Relaxed point defects in Ca6SnO8 (Fm-3m)

Each is one defect in a periodic cell, named by the atoms that it adds and removes. Nearby atoms may have rearranged, and its site needn't be the most stable one. Unless it was free, the lattice is the bulk crystal's, which may come from another functional.

One interstitial Ca atom (Ca25O32Sn4, charge +2), loosely relaxed in r2SCAN:
61
Lattice="0 9.5216 0 -9.5216 0 0 0 0 9.5216" pbc="T T T"
O -0.021 9.502 2.079
Ca -4.777 2.312 2.312
Ca -0.016 2.343 2.339
Ca -7.208 4.744 2.312
O -4.78 4.74 2.268
Ca -2.349 4.744 2.313
Ca -0.015 7.137 2.341
Ca -4.775 7.172 2.311
Ca -7.18 9.505 2.34
Ca -2.386 9.503 2.34
O -7.162 2.359 2.354
O -2.392 2.359 2.358
O -7.16 7.128 2.359
O -2.391 7.128 2.359
O -0.017 4.738 2.659
O -4.784 9.503 2.661
Ca -7.208 2.312 4.74
O -4.778 2.277 4.74
Ca -2.347 2.313 4.743
O -0.016 2.662 4.735
O -7.246 4.742 4.74
Ca -4.778 4.742 4.74
O -2.315 4.741 4.742
Sn -0.012 4.725 4.723
O -0.016 6.79 4.735
Ca -7.207 7.173 4.744
O -4.778 7.207 4.74
Ca -2.346 7.174 4.743
O -6.857 9.504 4.735
Sn -4.793 9.509 4.724
O -2.729 9.504 4.736
O -0.015 4.738 6.789
O -4.782 9.504 6.789
Ca -0.015 2.343 7.133
O -7.16 2.359 7.124
O -2.391 2.361 7.127
O -7.16 7.128 7.128
O -2.391 7.129 7.128
Ca -0.014 7.134 7.132
Ca -7.177 9.504 7.134
Ca -2.386 9.506 7.133
Ca -4.775 2.311 7.173
Ca -7.207 4.744 7.173
O -4.777 4.741 7.203
Ca -2.346 4.745 7.173
Ca -4.776 7.172 7.172
O -0.019 9.5 7.39
O -0.02 2.085 9.497
Ca -7.178 2.342 9.5
Ca -2.385 2.342 9.503
O -4.782 2.663 9.503
O -6.856 4.738 9.503
Sn -4.793 4.727 9.507
O -2.728 4.737 9.504
O -4.783 6.791 9.503
Ca -7.178 7.136 9.503
Ca -2.386 7.135 9.505
O -0.02 7.389 9.498
O -7.434 9.5 9.499
O -2.13 9.5 9.498
Sn -0.023 9.496 9.495

Sn in place of one O atom (Ca24O31Sn5, charge +1, atomic moments summing to 0.7 μB), loosely relaxed in r2SCAN:
60
Lattice="0 9.5216 0 -9.5216 0 0 0 0 9.5216" pbc="T T T"
Sn -9.385 9.517 0.004
O -1.926 9.519 0.003
O -4.816 4.75 2.073
O -0.039 0.002 2.262
Ca -2.363 0.001 2.378
O -7.183 2.375 2.372
Ca -4.803 2.421 2.429
O -2.44 2.383 2.382
Ca -0.057 2.378 2.379
Ca -7.206 4.762 2.399
Ca -2.403 4.761 2.375
O -7.18 7.149 2.372
Ca -4.803 7.114 2.408
O -2.441 7.139 2.382
Ca -0.057 7.144 2.377
Ca -7.261 0.001 2.486
O -4.828 0.008 2.605
O -0.039 4.761 2.664
Sn -4.801 0.006 4.749
O -6.877 0.003 4.769
O -2.749 0.003 4.775
O -4.817 2.086 4.765
Ca -7.214 2.403 4.758
Ca -2.396 2.377 4.759
O -0.04 2.669 4.759
O -7.445 4.762 4.759
O -2.162 4.762 4.759
Sn -0.054 4.764 4.757
O -0.039 6.857 4.76
Ca -7.206 7.122 4.759
Ca -2.403 7.146 4.76
O -4.816 7.45 4.771
O -0.04 4.761 6.852
Ca -7.279 0.003 7.029
O -4.83 0.016 7.01
Ca -2.348 0.001 7.138
O -7.187 2.379 7.142
O -2.438 2.385 7.136
Ca -0.058 2.38 7.14
Ca -4.803 2.451 7.069
Ca -7.214 4.763 7.118
Ca -2.396 4.762 7.143
O -7.183 7.149 7.147
Ca -4.804 7.093 7.1
O -2.44 7.139 7.138
Ca -0.057 7.141 7.143
O -0.041 0 7.271
O -4.817 4.755 7.433
Sn -4.934 0.106 9.418
O -0.041 2.248 9.52
Ca -2.347 2.384 9.52
Ca -7.279 2.491 9.518
O -4.83 2.508 9.506
O -2.748 4.746 9.518
O -6.878 4.752 9.518
Sn -4.801 4.773 9.515
O -4.827 6.914 9.513
Ca -7.259 7.036 9.52
Ca -2.365 7.144 9.52
O -0.039 7.265 9.52
